Relaxed point defects in Pr3Pt2 (R-3)

Each is one defect in a periodic cell, named by the atoms that it adds and removes. Nearby atoms may have rearranged, and its site needn't be the most stable one. Unless it was free, the lattice is the bulk crystal's, which may come from another functional.

One interstitial H atom (HPr9Pt6), relaxed in r2SCAN with the lattice free:
16
Lattice="-4.4974 2.5965 5.7601 -4.4973 -2.5965 -5.7602 0 -5.1931 5.7601" pbc="T T T"
Pr -4.469 -2.614 -2.344
Pr -8.966 -0.018 -0.01
Pr -5.512 -4.612 1.289
Pr -2.218 -2.519 1.289
Pr -5.677 -0.713 1.289
Pt -2.794 -5.776 1.639
Pt -8.044 -2.484 1.639
Pt -2.569 0.417 1.639
H -4.469 -2.614 2.871
Pt -6.369 -5.646 4.102
Pt -0.894 -2.745 4.102
Pt -6.144 0.547 4.102
Pr -3.261 -4.516 4.453
Pr -6.72 -2.71 4.453
Pr -3.426 -0.617 4.453
Pr -4.469 -2.614 8.085
